Relaxed point defects in Cd4Se3Te2Zn (R3m)

Each is one defect in a periodic cell, named by the atoms that it adds and removes. Nearby atoms may have rearranged, and its site needn't be the most stable one. Unless it was free, the lattice is the bulk crystal's, which may come from another functional.

Te in place of one Cd atom (Cd27Se21Te15Zn7, charge +2), relaxed in r2SCAN:
70
Lattice="-8.7857 -7.6086 0 2.1964 -11.4129 0 0 -2.5362 17.961" pbc="T T T"
Cd -6.488 -11.404 0.042
Cd -4.454 -15.14 0.063
Cd -2.249 -11.497 0.056
Cd -4.336 -7.609 0.051
Cd 0.016 -7.568 0.068
Cd -2.265 -3.808 0.078
Se -6.596 -11.405 2.648
Se -4.399 -15.22 2.664
Se -2.205 -11.409 2.661
Se -4.404 -7.595 2.657
Se -0.007 -7.615 2.67
Se -2.192 -3.797 2.676
Se -6.597 -19.023 2.863
Cd -4.403 -12.68 3.524
Cd -2.211 -8.874 3.525
Cd -4.392 -5.069 3.532
Cd 0.006 -5.077 3.525
Cd -6.593 -16.432 3.584
Cd -0.062 -12.705 3.586
Cd -6.54 -8.905 3.578
Se -6.59 -16.476 6.205
Se -4.398 -12.677 6.159
Se -0.014 -12.683 6.207
Se -6.58 -8.879 6.202
Se -2.199 -8.873 6.158
Se -4.392 -5.067 6.165
Se -0.001 -5.07 6.159
Cd -4.382 -17.749 7.003
Cd -2.215 -13.953 7.01
Cd -6.589 -13.937 7.006
Cd -4.378 -10.152 7.009
Cd -0.008 -10.14 7.003
Cd -2.194 -6.343 6.992
Cd 0 -2.542 6.996
Se -4.391 -17.751 9.659
Se -6.59 -13.954 9.659
Se -2.205 -13.948 9.663
Se -4.385 -10.148 9.663
Se -0.005 -10.14 9.659
Se -2.199 -6.345 9.65
Se -0.003 -2.538 9.654
Cd -6.591 -19.021 10.442
Cd -6.586 -11.418 10.436
Cd -2.201 -3.811 10.442
Cd -4.393 -15.222 10.477
Cd -2.19 -11.419 10.477
Cd -4.393 -7.614 10.458
Cd -0.001 -7.609 10.465
Te -6.598 -19 13.305
Te -4.392 -15.212 13.331
Te -6.565 -11.424 13.298
Te -2.195 -11.401 13.34
Te -4.388 -7.61 13.326
Te -0.009 -7.615 13.332
Te -2.224 -3.816 13.305
Zn 0.018 -12.701 14.026
Zn -6.599 -8.893 13.977
Zn 0.004 -5.058 13.976
Zn -6.577 -16.474 14.139
Zn -2.218 -16.5 14.143
Zn -4.369 -12.696 14.145
Zn -2.201 -8.878 14.154
Te -0.068 -12.67 16.747
Te -6.537 -8.83 16.705
Te -0.003 -5.143 16.706
Te -6.62 -16.453 16.8
Te -2.224 -16.525 16.803
Te -4.35 -12.642 16.806
Te -2.174 -8.852 16.818
Te -8.745 -10.171 17.906

Cd in place of one Se atom (Cd29Se20Te14Zn7, charge +2), loosely relaxed in r2SCAN:
70
Lattice="-8.7857 -7.6086 0 2.1964 -11.4129 0 0 -2.5362 17.961" pbc="T T T"
Cd -4.403 -15.221 0.027
Cd -6.583 -11.413 0.014
Cd -4.383 -7.61 0.005
Cd 0.009 -7.609 0.013
Cd -2.198 -3.789 -0.001
Se -6.59 -19.047 2.629
Se -2.177 -11.398 2.632
Se -4.392 -7.609 2.639
Se -2.218 -3.793 2.635
Se -4.406 -15.21 2.667
Se -6.589 -11.426 2.654
Se 0.009 -7.6 2.654
Cd -6.593 -16.531 3.432
Cd -4.356 -12.661 3.44
Cd -6.579 -8.887 3.442
Cd -4.402 -5.081 3.449
Cd -0.033 -5.054 3.439
Cd 0.001 -12.683 3.473
Cd -2.193 -8.868 3.45
Se -6.596 -16.531 6.131
Se -4.347 -12.665 6.138
Se 0.002 -12.68 6.139
Se -6.595 -8.851 6.111
Se -2.218 -8.894 6.12
Se -4.362 -5.082 6.121
Se -0.03 -5.047 6.14
Cd -6.581 -13.956 6.387
Cd -4.346 -17.739 6.935
Cd -2.161 -13.99 6.949
Cd -0.045 -10.153 6.942
Cd -4.432 -10.119 6.941
Cd 0.021 -2.498 6.942
Cd -2.195 -6.391 6.951
Se -4.431 -17.798 9.609
Se -2.136 -13.932 9.622
Se -0.008 -10.173 9.616
Se -4.362 -10.147 9.616
Se -2.247 -6.316 9.626
Se -0.016 -2.506 9.617
Cd -2.194 -11.428 10.545
Cd -4.423 -7.619 10.509
Cd -6.623 -19.013 10.559
Cd -3.993 -15.444 10.639
Cd -2.155 -3.801 10.559
Cd -6.589 -11.007 10.652
Cd -0.378 -7.813 10.651
Cd -6.575 -13.965 11.015
Te -4.396 -7.613 13.345
Te -6.599 -19.031 13.362
Te -4.394 -15.218 13.413
Te -0.015 -15.204 13.371
Te -6.588 -11.393 13.43
Te -2.183 -11.407 13.353
Te -0.013 -7.604 13.425
Zn -6.596 -16.539 14.24
Zn -4.341 -12.655 14.235
Zn 0.001 -12.677 14.231
Zn -0.037 -5.043 14.243
Zn -2.15 -16.528 14.254
Zn -2.249 -8.914 14.256
Zn -6.587 -8.811 14.263
Te -4.394 -12.677 16.845
Te -0.002 -12.671 16.842
Te -6.588 -16.479 16.851
Te -2.211 -16.48 16.859
Te -6.589 -8.873 16.866
Te -2.193 -8.867 16.86
Te 0.005 -5.07 16.851
Cd -2.191 -13.939 17.957
Cd 2.183 -13.95 17.955

Cd in place of one Se atom (Cd29Se20Te14Zn7, charge -2), relaxed in r2SCAN:
70
Lattice="-8.7857 -7.6086 0 2.1964 -11.4129 0 0 -2.5362 17.961" pbc="T T T"
Cd 0.01 -0.588 1.058
Se -4.393 -15.245 2.632
Se -6.591 -11.472 2.607
Se -2.43 -11.335 2.56
Se -4.195 -7.591 2.564
Se 0.035 -7.531 2.612
Se -2.269 -3.817 2.605
Cd -0.056 -12.493 2.741
Cd -6.56 -8.759 2.864
Cd -0.049 -4.996 3.447
Cd -4.456 -12.739 3.493
Cd -2.085 -8.879 3.495
Cd -4.408 -5.121 3.48
Cd -6.608 -16.226 3.736
Cd -6.595 -18.901 3.92
Se 0.044 -12.606 5.903
Se -6.586 -8.83 5.962
Se -0.008 -4.986 6.141
Se -4.351 -12.611 6.16
Se -2.158 -8.839 6.163
Se -4.393 -5.036 6.154
Se -6.568 -16.247 6.443
Cd -2.093 -13.875 6.917
Cd -4.428 -10.049 6.948
Cd 0.001 -2.414 6.929
Cd -4.403 -17.769 6.954
Cd 0.055 -10.154 6.954
Cd -2.182 -6.298 6.981
Cd -6.575 -13.713 7.13
Se -2.185 -13.935 9.61
Se 0.001 -10.151 9.648
Se -4.377 -10.122 9.647
Se -0.013 -2.509 9.616
Se -4.386 -17.759 9.653
Se -2.207 -6.33 9.664
Se -6.585 -13.866 9.777
Cd -6.587 -19.018 10.542
Cd -4.372 -15.215 10.491
Cd -2.19 -11.417 10.531
Cd 0.002 -7.613 10.496
Cd -2.198 -3.787 10.523
Cd -6.591 -11.318 10.56
Cd -4.398 -7.611 10.567
Te -4.392 -15.243 13.337
Te -0.007 -7.638 13.332
Te -6.598 -19.059 13.376
Te -2.186 -11.463 13.372
Te -6.613 -11.401 13.378
Te -4.43 -7.663 13.42
Te -2.218 -3.82 13.359
Zn -6.589 -16.523 14.188
Zn -2.198 -16.53 14.238
Zn -4.417 -12.707 14.192
Zn -2.189 -8.923 14.187
Zn -0.013 -5.113 14.193
Zn 0.011 -12.714 14.353
Zn -6.633 -8.915 14.397
Te -6.581 -16.551 16.811
Te -4.42 -12.689 16.81
Te -2.152 -8.96 16.806
Te -0.008 -5.042 16.807
Te -2.217 -16.544 16.87
Te 0.228 -12.909 16.961
Te -6.862 -9.095 17.018
Cd -4.399 -17.92 17.92
Cd -6.641 -14.01 17.916
Cd -2.175 -13.908 17.869
Cd 0.029 -10.333 17.907
Cd -4.44 -10.091 17.882
Cd -2.138 -6.414 17.917

Cd in place of one Se atom (Cd29Se20Te14Zn7, charge -4), loosely relaxed in r2SCAN:
70
Lattice="-8.7857 -7.6086 0 2.1964 -11.4129 0 0 -2.5362 17.961" pbc="T T T"
Cd -6.563 -18.986 1.344
Se -4.215 -15.046 2.559
Se -6.544 -11.612 2.558
Se -2.149 -11.355 2.623
Se -4.341 -7.716 2.615
Se -0.003 -7.461 2.592
Se -2.322 -3.921 2.569
Cd -6.485 -16.518 2.765
Cd -6.774 -8.96 2.909
Cd 0.225 -12.701 3.077
Cd -2.094 -8.841 3.439
Cd -4.477 -5.216 3.446
Cd -0.064 -4.973 3.445
Cd -4.279 -12.591 3.508
Cd -6.518 -18.86 4.221
Se -6.621 -16.447 6.095
Se -0.119 -12.729 6.119
Se -6.569 -8.916 6.06
Se -2.174 -8.876 6.141
Se -4.457 -5.108 6.144
Se -0.051 -5.011 6.138
Se -4.434 -12.685 6.176
Cd -4.481 -17.81 6.94
Cd 0.033 -10.195 6.948
Cd -2.224 -6.341 6.935
Cd -0.04 -2.44 6.93
Cd -6.657 -13.962 6.964
Cd -2.243 -13.978 7.016
Cd -4.407 -10.127 6.98
Se -4.418 -17.768 9.647
Se -2.211 -6.334 9.637
Se -0.018 -2.537 9.638
Se -2.243 -13.98 9.711
Se -6.622 -13.925 9.668
Se -0.021 -10.152 9.658
Se -4.393 -10.149 9.687
Cd -6.615 -19.036 10.533
Cd -4.45 -15.242 10.525
Cd -6.605 -11.4 10.543
Cd -2.204 -11.433 10.538
Cd -4.405 -7.611 10.512
Cd -0.016 -7.614 10.518
Cd -2.203 -3.803 10.527
Te -6.587 -19.048 13.366
Te -4.406 -15.218 13.365
Te -6.6 -11.393 13.381
Te -2.185 -11.421 13.378
Te -4.399 -7.593 13.359
Te -0.001 -7.588 13.366
Te -2.171 -3.791 13.362
Zn -6.599 -16.523 14.211
Zn -2.168 -16.466 14.211
Zn -4.397 -12.671 14.232
Zn -2.197 -8.875 14.189
Zn -6.554 -8.871 14.349
Zn 0.001 -12.686 14.355
Zn 0.013 -5.078 14.36
Te -6.584 -16.506 16.821
Te -2.157 -16.465 16.82
Te -2.192 -8.876 16.802
Te 0.243 -12.828 16.943
Te -4.373 -12.653 16.851
Te -6.81 -8.998 16.935
Te 0.022 -4.783 16.949
Cd -4.321 -17.844 17.89
Cd -6.666 -13.937 17.883
Cd -2.112 -13.872 17.947
Cd -0.021 -10.26 17.923
Cd -4.467 -10.046 17.948
Cd -2.06 -6.312 17.901

Cd in place of one Se atom (Cd29Se20Te14Zn7, charge -1, atomic moments summing to 0.5 μB), relaxed in r2SCAN:
70
Lattice="-8.7857 -7.6086 0 2.1964 -11.4129 0 0 -2.5362 17.961" pbc="T T T"
Cd 0.097 -7.794 0.015
Cd -2.138 -3.83 0.04
Cd -4.334 -15.268 0.058
Cd -8.121 -8.074 0.392
Se -6.657 -11.427 2.614
Se -2.479 -11.34 2.616
Se -4.275 -7.53 2.575
Se -4.47 -15.242 2.693
Se -0.063 -7.481 2.656
Se -2.287 -3.703 2.67
Cd 1.872 -11.203 2.889
Cd -6.628 -8.737 2.863
Cd -4.542 -12.732 3.512
Cd -2.18 -8.855 3.516
Cd -4.43 -5.046 3.492
Cd -0.103 -4.963 3.485
Cd -0.34 -12.564 3.559
Cd -6.737 -16.286 3.784
Se -6.682 -8.818 5.805
Se -0.127 -12.68 6.24
Se -4.451 -12.63 6.175
Se -2.259 -8.835 6.173
Se -4.461 -5.056 6.164
Se -0.046 -5.009 6.155
Se -6.661 -16.378 6.425
Cd -4.45 -17.822 6.932
Cd -4.549 -10.046 6.896
Cd -0.001 -2.438 6.909
Cd -0.09 -10.143 7.041
Cd -2.234 -6.29 6.992
Cd -2.303 -13.958 7.074
Cd -6.641 -13.819 7.105
Se -4.413 -17.783 9.627
Se -4.404 -10.119 9.596
Se -0.004 -2.514 9.6
Se -2.242 -13.951 9.73
Se -0.045 -10.152 9.71
Se -2.208 -6.305 9.661
Se -6.604 -13.899 9.752
Cd -6.613 -19.028 10.527
Cd -4.428 -15.262 10.53
Cd -6.591 -11.345 10.53
Cd -4.398 -7.602 10.509
Cd -0.022 -7.604 10.505
Cd -2.193 -3.769 10.524
Cd -2.24 -11.409 10.575
Te -4.333 -7.633 13.347
Te 0.049 -7.647 13.331
Te -6.558 -19.063 13.366
Te -4.352 -15.248 13.366
Te -2.109 -11.464 13.433
Te -6.531 -11.424 13.357
Te -2.16 -3.812 13.371
Zn 0.049 -5.109 14.134
Zn -6.534 -16.534 14.191
Zn -2.151 -16.527 14.222
Zn -4.331 -12.712 14.224
Zn -6.528 -8.897 14.188
Zn -2.136 -8.91 14.206
Zn 0.106 -12.741 14.411
Te -6.528 -16.589 16.82
Te -6.511 -8.899 16.808
Te -2.03 -8.908 16.835
Te 0.063 -5.192 16.755
Te -2.151 -16.517 16.862
Te -4.318 -12.721 16.854
Te 0.378 -12.923 17.065
Cd -6.529 -14.067 17.939
Cd -2.045 -13.932 17.95
Cd -4.266 -10.128 17.89

Cd in place of one Te atom (Cd29Se21Te13Zn7, charge +4), relaxed in r2SCAN:
70
Lattice="-8.7857 -7.6086 0 2.1964 -11.4129 0 0 -2.5362 17.961" pbc="T T T"
Cd -2.109 -11.396 0.08
Cd -4.615 -7.8 0.137
Cd -2.327 -3.726 0.092
Cd -6.542 -18.736 0.236
Cd -3.959 -15.444 0.248
Cd -6.53 -10.922 0.296
Cd -0.436 -7.945 0.3
Se -4.409 -15.209 2.741
Se -2.148 -11.379 2.669
Se -4.354 -7.613 2.697
Se -2.216 -3.81 2.669
Se -6.546 -19.069 2.763
Se -6.574 -11.434 2.771
Se 0.043 -7.597 2.758
Cd -6.567 -16.546 3.611
Cd -4.302 -12.655 3.553
Cd -0.008 -12.702 3.559
Cd -6.513 -8.881 3.642
Cd -2.167 -8.884 3.622
Cd -4.394 -5.077 3.588
Cd -0.042 -5.042 3.572
Se -6.574 -16.482 6.22
Se -4.35 -12.677 6.169
Se 0.025 -12.7 6.173
Se -6.565 -8.882 6.242
Se -2.167 -8.878 6.23
Se -4.379 -5.078 6.197
Se 0.019 -5.091 6.185
Cd -4.375 -17.755 7.007
Cd -2.166 -13.956 6.986
Cd -6.539 -13.932 6.966
Cd -4.361 -10.158 7.004
Cd 0.028 -10.184 6.989
Cd -2.187 -6.335 6.995
Cd 0.017 -2.561 6.979
Se -2.156 -13.952 9.639
Se -6.528 -13.943 9.639
Se 0.011 -2.564 9.635
Se -4.365 -17.762 9.664
Se -4.376 -10.166 9.657
Se 0.026 -10.197 9.663
Se -2.205 -6.328 9.666
Cd 0.027 -7.622 10.021
Cd -6.537 -19.07 10.398
Cd -4.325 -15.23 10.4
Cd -6.58 -11.408 10.416
Cd -2.197 -11.436 10.431
Cd -4.382 -7.65 10.423
Cd -2.172 -3.794 10.457
Te -0.002 -7.615 13.185
Te -6.57 -19.095 13.294
Te -4.332 -15.196 13.291
Te -2.199 -11.484 13.302
Te -6.559 -11.396 13.289
Te -4.379 -7.614 13.3
Te -2.214 -3.81 13.324
Zn -6.495 -16.547 13.442
Zn -2.287 -9.004 14.033
Zn 0.03 -4.947 14.035
Zn -2.178 -16.534 14.121
Zn -4.421 -12.676 14.117
Zn -0.001 -12.7 14.097
Zn -6.531 -8.891 14.095
Cd -0.045 -7.58 15.955
Te -2.25 -16.413 16.776
Te -4.347 -12.775 16.786
Te 0.085 -12.695 16.773
Te -6.588 -8.863 16.777
Te -2.287 -8.933 16.839
Te -0.002 -4.967 16.851

Cd in place of one Te atom (Cd29Se21Te13Zn7, charge -2), loosely relaxed in r2SCAN:
70
Lattice="-8.7857 -7.6086 0 2.1964 -11.4129 0 0 -2.5362 17.961" pbc="T T T"
Cd -4.375 -14.823 0.078
Cd 0.114 -6.83 0.152
Cd -6.974 -12.194 0.254
Se -6.588 -18.995 2.548
Se -2.185 -11.409 2.553
Se -4.404 -7.647 2.564
Se -2.148 -3.829 2.575
Se -4.334 -15.231 2.727
Se -0.05 -7.637 2.74
Se -6.576 -11.408 2.787
Cd 0.018 -12.688 3.377
Cd -4.333 -5.113 3.436
Cd -6.583 -16.478 3.454
Cd -4.346 -12.687 3.496
Cd -2.246 -8.921 3.498
Cd -6.61 -8.836 3.457
Cd 0.008 -5.103 3.561
Se -6.593 -16.496 6.137
Se 0.023 -12.672 6.064
Se -6.589 -8.869 6.135
Se -4.373 -5.079 6.119
Se -4.365 -12.685 6.17
Se -2.227 -8.894 6.171
Se -0.011 -5.096 6.212
Cd -4.376 -17.746 6.964
Cd -6.569 -13.965 6.994
Cd -2.143 -13.958 6.957
Cd -4.414 -10.161 7.021
Cd -0.008 -10.157 6.979
Cd -2.222 -6.358 7.02
Cd 0.001 -2.541 6.955
Se -4.399 -17.749 9.619
Se -2.143 -13.924 9.616
Se -0.024 -10.152 9.644
Se 0.01 -2.593 9.608
Se -6.587 -13.964 9.655
Se -4.4 -10.146 9.686
Se -2.239 -6.317 9.67
Cd -6.594 -19.071 10.414
Cd -4.339 -15.202 10.455
Cd -4.416 -7.603 10.547
Cd -0.037 -7.6 10.498
Cd -6.586 -11.437 10.551
Cd -2.204 -11.425 10.574
Cd -2.182 -3.793 10.577
Te -6.577 -19.093 13.21
Te -4.374 -15.252 13.258
Te -0.038 -7.61 13.31
Te 0.033 -15.174 13.411
Te -2.241 -11.451 13.418
Te -6.573 -11.424 13.384
Te -4.399 -7.595 13.374
Zn -6.604 -16.55 13.991
Zn -2.175 -16.467 14.224
Zn -2.206 -8.895 14.231
Zn -4.43 -12.788 14.303
Zn 0.039 -12.617 14.287
Zn -6.589 -8.882 14.261
Zn 0.022 -5.095 14.259
Cd -6.403 -16.802 16.445
Te -2.014 -16.295 16.842
Te -4.701 -13.095 16.927
Te 0.126 -12.19 16.912
Te -2.4 -9.008 16.852
Te -6.533 -8.686 16.885
Te 0.142 -5.08 16.887
Cd 2.183 -13.861 17.794
Cd -2.102 -13.653 17.812
Cd -4.618 -10.458 17.842
Cd -2.135 -6.405 17.833

Cd in place of one Te atom (Cd29Se21Te13Zn7, charge +3, atomic moments summing to 0.5 μB), relaxed in r2SCAN:
70
Lattice="-8.7857 -7.6086 0 2.1964 -11.4129 0 0 -2.5362 17.961" pbc="T T T"
Cd -2.347 -3.754 0.033
Cd -6.562 -18.961 0.135
Cd -2.13 -11.295 0.053
Cd -4.53 -7.733 0.052
Cd -0.106 -7.687 0.144
Cd -4.013 -15.407 0.213
Cd -6.595 -11.224 0.164
Se -2.223 -3.806 2.638
Se -6.573 -19.056 2.711
Se -4.406 -15.206 2.728
Se -6.592 -11.438 2.709
Se -2.166 -11.381 2.654
Se -4.378 -7.605 2.65
Se 0.033 -7.584 2.698
Cd -0.012 -12.701 3.538
Cd -4.334 -12.647 3.531
Cd -2.188 -8.867 3.549
Cd -6.587 -16.531 3.56
Cd -6.544 -8.877 3.562
Cd -4.385 -5.085 3.569
Cd -0.044 -5.045 3.552
Se -6.577 -16.488 6.186
Se -4.37 -12.679 6.16
Se 0.014 -12.688 6.166
Se -6.568 -8.889 6.183
Se -2.173 -8.871 6.178
Se -4.374 -5.082 6.192
Se 0.01 -5.08 6.175
Cd -4.378 -17.767 6.989
Cd -2.177 -13.954 6.985
Cd -6.563 -13.945 6.975
Cd -4.363 -10.152 6.991
Cd 0.016 -10.161 6.989
Cd -2.178 -6.345 7.011
Cd 0.014 -2.546 6.979
Se -2.171 -13.949 9.644
Se -4.379 -10.157 9.65
Se 0.01 -2.554 9.639
Se -4.374 -17.762 9.651
Se -6.556 -13.948 9.65
Se 0.014 -10.175 9.664
Se -2.192 -6.337 9.684
Cd 0.024 -7.625 10.274
Cd -6.556 -19.053 10.421
Cd -4.35 -15.228 10.42
Cd -6.578 -11.41 10.443
Cd -4.386 -7.637 10.448
Cd -2.198 -11.429 10.461
Cd -2.18 -3.794 10.47
Te -6.596 -19.072 13.308
Te -4.355 -15.191 13.304
Te -0.03 -15.205 13.333
Te -6.591 -11.386 13.307
Te -2.224 -11.44 13.325
Te -4.394 -7.605 13.314
Te -0.029 -7.596 13.353
Zn -6.528 -16.527 13.567
Zn -2.188 -16.524 14.143
Zn -4.435 -12.663 14.135
Zn -0.035 -12.682 14.133
Zn -6.55 -8.873 14.124
Zn -2.275 -8.948 14.12
Zn 0.002 -4.973 14.1
Cd 0.584 -7.966 16.25
Te -2.278 -16.356 16.794
Te -4.421 -12.768 16.792
Te 0.098 -12.629 16.796
Te -6.625 -8.853 16.792
Te -2.266 -8.887 16.82
Te -0.065 -5.064 16.804

Cd in place of one Te atom (Cd29Se21Te13Zn7, charge -1, atomic moments summing to 0.5 μB), relaxed in r2SCAN:
70
Lattice="-8.7857 -7.6086 0 2.1964 -11.4129 0 0 -2.5362 17.961" pbc="T T T"
Cd -4.274 -15.012 0.038
Cd -7.007 -12.13 0.229
Cd 0.177 -6.885 0.2
Se -6.588 -19.001 2.572
Se -2.189 -11.402 2.561
Se -4.407 -7.632 2.579
Se -2.164 -3.817 2.582
Se -4.357 -15.214 2.686
Se -6.592 -11.406 2.772
Se -0.049 -7.626 2.768
Cd 0.01 -12.681 3.399
Cd -4.344 -5.098 3.436
Cd -6.587 -16.484 3.468
Cd -4.359 -12.668 3.498
Cd -2.25 -8.917 3.508
Cd -6.604 -8.843 3.472
Cd -0.003 -5.087 3.576
Se -6.585 -16.495 6.143
Se 0.02 -12.667 6.076
Se -6.586 -8.872 6.143
Se -4.378 -5.074 6.11
Se -4.371 -12.69 6.166
Se -2.227 -8.89 6.173
Se -0.017 -5.09 6.219
Cd -4.373 -17.75 6.973
Cd -6.576 -13.964 6.995
Cd -2.147 -13.952 6.957
Cd -4.411 -10.163 7.024
Cd -0.007 -10.149 6.979
Cd -2.224 -6.357 7.02
Cd 0 -2.536 6.961
Se -4.388 -17.753 9.627
Se -2.141 -13.927 9.615
Se -0.022 -10.149 9.643
Se 0.008 -2.592 9.613
Se -6.592 -13.963 9.655
Se -4.398 -10.151 9.687
Se -2.228 -6.326 9.676
Cd -6.594 -19.07 10.397
Cd -4.343 -15.199 10.432
Cd -6.586 -11.435 10.545
Cd -4.408 -7.611 10.546
Cd -0.026 -7.608 10.51
Cd -2.201 -11.425 10.569
Cd -2.183 -3.797 10.571
Te -6.579 -19.102 13.197
Te -4.346 -15.217 13.238
Te -0.013 -7.625 13.333
Te 0.032 -15.175 13.409
Te -6.584 -11.423 13.378
Te -2.239 -11.446 13.417
Te -4.388 -7.593 13.38
Zn -6.53 -16.559 13.943
Zn -2.175 -16.462 14.2
Zn -6.588 -8.879 14.206
Zn -2.197 -8.896 14.236
Zn 0.015 -5.101 14.24
Zn -4.434 -12.756 14.294
Zn 0.031 -12.62 14.28
Cd -6.377 -16.785 16.426
Te -2.069 -16.262 16.832
Te -6.572 -8.766 16.849
Te -4.72 -13.045 16.925
Te 0.122 -12.215 16.916
Te -2.333 -9 16.874
Te 0.081 -5.099 16.877
Cd 2.145 -13.902 17.843
Cd -2.134 -13.617 17.838
Cd -4.569 -10.417 17.868
Cd -2.199 -6.389 17.851

Zn in place of one Se atom (Cd28Se20Te14Zn8, charge +2), relaxed in r2SCAN:
70
Lattice="-8.7857 -7.6086 0 2.1964 -11.4129 0 0 -2.5362 17.961" pbc="T T T"
Cd -4.4 -15.232 0.022
Cd -6.581 -11.411 0.011
Cd -4.375 -7.602 0.002
Cd 0.003 -7.61 0.012
Se -6.589 -19.049 2.63
Se -2.173 -11.399 2.632
Se -4.39 -7.608 2.637
Se -2.222 -3.791 2.631
Se -4.403 -15.213 2.662
Se -6.587 -11.425 2.653
Se 0.006 -7.6 2.653
Cd -6.593 -16.532 3.428
Cd -4.354 -12.663 3.434
Cd -6.576 -8.886 3.445
Cd -0.035 -5.052 3.432
Cd 0.002 -12.684 3.48
Cd -2.194 -8.871 3.454
Cd -4.4 -5.081 3.455
Se -6.596 -16.532 6.126
Se -4.348 -12.665 6.133
Se 0.002 -12.682 6.147
Se -2.22 -8.898 6.124
Se -6.595 -8.848 6.116
Se -4.36 -5.082 6.126
Se -0.033 -5.046 6.133
Cd -6.583 -13.956 6.357
Cd -4.347 -17.736 6.942
Cd -0.044 -10.152 6.949
Cd -4.435 -10.123 6.948
Cd 0.023 -2.501 6.949
Cd -2.164 -13.989 6.957
Cd -2.193 -6.393 6.955
Se -4.429 -17.772 9.616
Se -2.165 -13.924 9.63
Se -4.381 -10.159 9.622
Se 0.013 -10.155 9.623
Se -2.223 -6.329 9.631
Se -0.01 -2.535 9.624
Cd -6.606 -19.031 10.546
Cd -2.185 -11.406 10.535
Cd -4.421 -7.619 10.497
Cd -2.18 -3.806 10.546
Cd -4.075 -15.392 10.637
Cd -0.298 -7.773 10.649
Cd -6.592 -11.092 10.651
Zn -6.575 -13.962 11.124
Te -2.181 -11.401 13.348
Te -4.403 -7.613 13.335
Te -6.598 -19.031 13.357
Te -4.408 -15.207 13.413
Te -0.018 -15.204 13.363
Te -6.589 -11.413 13.427
Te 0.002 -7.595 13.422
Zn -6.593 -16.541 14.247
Zn -2.154 -16.527 14.239
Zn 0.001 -12.677 14.227
Zn -4.335 -12.649 14.24
Zn -2.249 -8.903 14.239
Zn -6.59 -8.822 14.25
Zn -0.041 -5.041 14.249
Te -2.219 -16.481 16.845
Te -4.389 -12.673 16.85
Te -0.002 -12.671 16.839
Te -2.189 -8.861 16.846
Te -6.588 -16.483 16.858
Te -6.588 -8.88 16.855
Te 0.002 -5.069 16.856
Cd -2.187 -13.945 17.957
Cd 2.184 -13.947 17.957
Cd -2.208 -6.322 17.955

Zn in place of one Se atom (Cd28Se20Te14Zn8, charge -2), relaxed in r2SCAN:
70
Lattice="-8.7857 -7.6086 0 2.1964 -11.4129 0 0 -2.5362 17.961" pbc="T T T"
Cd -4.408 -15.415 0.02
Cd 0.041 -7.81 0.007
Cd -0.015 -0.729 0.885
Se -6.592 -11.398 2.636
Se -2.397 -11.324 2.573
Se -4.207 -7.579 2.586
Se -2.269 -3.779 2.627
Se -4.412 -15.215 2.676
Se 0.065 -7.51 2.655
Cd -0.011 -12.455 2.881
Cd -6.595 -8.678 3.027
Zn -6.582 -18.762 3.299
Cd -0.043 -4.977 3.444
Cd -4.455 -12.701 3.484
Cd -2.071 -8.853 3.488
Cd -4.418 -5.095 3.48
Cd -6.603 -16.335 3.817
Se 0.023 -12.597 5.887
Se -6.571 -8.811 5.967
Se -0.001 -4.967 6.144
Se -4.353 -12.592 6.16
Se -2.163 -8.822 6.164
Se -4.387 -5.018 6.161
Se -6.574 -16.277 6.492
Cd -2.094 -13.853 6.911
Cd 0.036 -10.163 6.946
Cd -4.427 -10.032 6.95
Cd -0.005 -2.377 6.886
Cd -4.39 -17.76 6.959
Cd -2.173 -6.28 6.98
Cd -6.572 -13.716 7.108
Se -2.188 -13.926 9.608
Se -0.005 -10.152 9.648
Se -4.376 -10.11 9.649
Se -0.014 -2.493 9.59
Se -4.379 -17.755 9.664
Se -2.201 -6.319 9.668
Se -6.585 -13.859 9.765
Cd -6.588 -19.01 10.54
Cd -4.375 -15.209 10.492
Cd -2.193 -11.413 10.537
Cd -6.598 -11.306 10.543
Cd 0.006 -7.612 10.49
Cd -2.193 -3.77 10.513
Cd -4.391 -7.599 10.576
Te -4.394 -15.251 13.344
Te -0.006 -7.65 13.332
Te -6.599 -19.067 13.382
Te -2.19 -11.469 13.379
Te -6.613 -11.404 13.37
Te -4.428 -7.668 13.432
Te -2.224 -3.82 13.357
Zn -6.589 -16.532 14.204
Zn -4.42 -12.716 14.196
Zn -2.189 -8.929 14.205
Zn -0.016 -5.112 14.15
Zn -2.2 -16.536 14.252
Zn 0.011 -12.719 14.361
Zn -6.633 -8.923 14.404
Te -6.574 -16.58 16.829
Te -4.42 -12.712 16.815
Te -2.153 -9.005 16.825
Te -0.015 -5.186 16.772
Te -2.232 -16.568 16.885
Te 0.23 -12.922 16.97
Te -6.864 -9.122 17.026
Cd -2.171 -13.929 17.887
Cd -4.449 -10.124 17.911
Cd -2.187 -6.464 17.95
Cd -6.603 -14.049 17.959
